Relaxed point defects in ErCo2B2 (I4/mmm)

Each is one defect in a periodic cell, named by the atoms that it adds and removes. Nearby atoms may have rearranged, and its site needn't be the most stable one. Unless it was free, the lattice is the bulk crystal's, which may come from another functional.

One interstitial H atom (B4Co4Er2H), relaxed in r2SCAN with the lattice free:
11
Lattice="3.5177 3.5177 0 3.5171 -3.5171 0 -5.2756 5.2756 -4.6764" pbc="T T T"
H 0 3.506 -4.666
Er -1.759 5.265 -4.666
Er 1.759 5.265 -4.666
B 0 7.023 -3.298
B 0 3.506 -3.199
Co 1.747 -0.023 -2.327
Co -0.012 1.736 -2.327
Co 3.529 1.759 -2.327
Co 1.77 3.518 -2.327
B 1.759 1.747 -1.456
B 5.276 1.748 -1.357
